Relaxed structures: P-4m2 AlInAs2(100) [zincblende (110)] on Fm-3m PbS(110)

1 cell of AlInAs2(100) on 1 of PbS(110), with [010] along [1-10]; the film is strained by +1.5% and +0.8% in the plane and −0.7% along its normal. The learned potential PET-MAD placed the film on the substrate, for up to three pairs of terminations. DFT then relaxed up to 6 Å on each side of the interface, with the rest of the substrate held and the rest of the film rigid, and the same atoms of each slab alone.

The interface (6 Al, 12 As, 6 In, 11 Pb and 11 S atoms), relaxed in r2SCAN+rVV10:
46
Lattice="4.2033 0 0 0 5.9444 0 0 0 60.48" pbc="T T F"
Pb 0.002 0.223 7.322
S 4.201 2.885 7.397
S 2.102 0.034 9.172
Pb 2.099 3.016 9.24
Pb 4.202 0.081 11.542
S 0.002 2.871 11.57
S 2.102 0 13.565
Pb 2.102 2.972 13.565
Pb 0 0 15.667
S 0 2.972 15.667
S 2.102 0 17.768
Pb 2.102 2.972 17.768
Pb 0 0 19.87
S 0 2.972 19.87
S 2.102 0 21.972
Pb 2.102 2.972 21.972
Pb 4.201 0.008 24.062
S 4.202 2.939 24.118
S 2.1 5.919 26.126
Pb 2.099 2.983 26.232
Pb 4.201 0.014 28.19
S 4.201 2.796 28.352
As 2.1 5.049 30.332
Al 4.201 3.653 30.485
In 2.098 0.658 32.421
As 4.2 2.236 32.479
Al 4.198 3.648 34.512
As 2.096 4.988 34.495
In 2.094 0.665 36.56
As 4.197 2.263 36.562
Al 4.197 3.636 38.618
As 2.097 4.972 38.616
In 2.094 0.665 40.672
As 4.197 2.263 40.674
Al 4.197 3.636 42.73
As 2.097 4.972 42.728
In 2.094 0.665 44.784
As 4.197 2.263 44.786
Al 4.197 3.636 46.842
As 2.097 4.972 46.84
In 2.099 0.68 48.87
As 4.202 2.288 48.909
Al 0.001 3.639 51.016
As 2.103 4.976 50.957
In 2.098 1.101 52.526
As 4.202 2.465 53.174

The strained slab of P-4m2 AlInAs2(100) [zincblende (110)] alone (6 Al, 12 As and 6 In atoms), relaxed in r2SCAN+rVV10:
24
Lattice="4.2033 0 0 0 5.9444 0 0 0 38.4" pbc="T T F"
As 2.09 5.114 7.651
Al 4.192 4.046 8.406
In 2.091 0.639 9.866
As 4.192 2.233 10.037
As 2.089 5.01 12.016
Al 4.191 3.65 12.078
In 2.087 0.667 14.11
As 4.19 2.265 14.112
Al 4.19 3.638 16.168
As 2.09 4.974 16.166
In 2.087 0.667 18.222
As 4.19 2.265 18.224
Al 4.19 3.638 20.28
As 2.09 4.974 20.278
In 2.087 0.667 22.334
As 4.19 2.265 22.336
Al 4.19 3.638 24.392
As 2.09 4.974 24.39
In 2.092 0.682 26.419
As 4.195 2.29 26.459
As 2.095 4.978 28.507
Al 4.198 3.641 28.566
In 2.091 1.103 30.076
As 4.195 2.467 30.724

The interface (6 Al, 12 As, 6 In, 11 Pb and 11 S atoms), relaxed in r2SCAN+rVV10:
46
Lattice="4.2033 0 0 0 5.9444 0 0 0 60.48" pbc="T T F"
Pb 0.002 0.223 7.199
S 4.201 2.885 7.274
S 2.102 0.034 9.049
Pb 2.099 3.016 9.117
Pb 4.202 0.081 11.419
S 0.002 2.871 11.447
S 2.102 0 13.442
Pb 2.102 2.972 13.442
Pb 0 0 15.544
S 0 2.972 15.544
S 2.102 0 17.646
Pb 2.102 2.972 17.646
Pb 0 0 19.747
S 0 2.972 19.747
S 2.102 0 21.849
Pb 2.102 2.972 21.849
Pb 0 0.02 23.92
S 4.203 2.934 23.947
Pb 2.101 3.003 26.09
S 2.099 5.928 26.068
Pb 4.203 0.065 28.083
S 4.202 2.848 28.11
As 2.094 5.226 30.393
In 4.196 3.62 30.553
Al 2.09 0.532 32.47
As 4.192 1.873 32.477
In 4.189 3.537 34.523
As 2.088 5.126 34.545
Al 2.087 0.567 36.587
As 4.19 1.904 36.585
In 4.187 3.541 38.641
As 2.087 5.139 38.643
Al 2.087 0.567 40.699
As 4.19 1.904 40.697
In 4.187 3.541 42.753
As 2.087 5.139 42.755
Al 2.087 0.567 44.811
As 4.19 1.904 44.809
In 4.187 3.541 46.865
As 2.087 5.139 46.867
Al 2.088 0.585 48.897
As 4.19 1.934 48.949
As 2.094 5.111 50.927
In 4.197 3.515 51.094
Al 2.086 0.96 52.567
As 4.191 2.031 53.299

The strained slab of P-4m2 AlInAs2(100) [zincblende (110)] alone (6 Al, 12 As and 6 In atoms), relaxed in r2SCAN+rVV10:
24
Lattice="4.2033 0 0 0 5.9444 0 0 0 38.4" pbc="T T F"
As 2.087 5.333 7.676
In 4.186 3.969 8.324
Al 2.089 0.563 9.836
As 4.19 1.902 9.893
As 2.086 5.157 11.945
In 4.187 3.548 11.981
Al 2.082 0.56 14.011
As 4.185 1.896 14.01
In 4.182 3.533 16.066
As 2.082 5.131 16.067
Al 2.082 0.56 18.123
As 4.185 1.896 18.122
In 4.182 3.533 20.178
As 2.082 5.131 20.179
Al 2.082 0.56 22.235
As 4.185 1.896 22.234
In 4.182 3.533 24.29
As 2.082 5.131 24.291
Al 2.083 0.577 26.322
As 4.186 1.927 26.374
As 2.09 5.103 28.352
In 4.192 3.507 28.519
Al 2.081 0.952 29.991
As 4.186 2.023 30.724
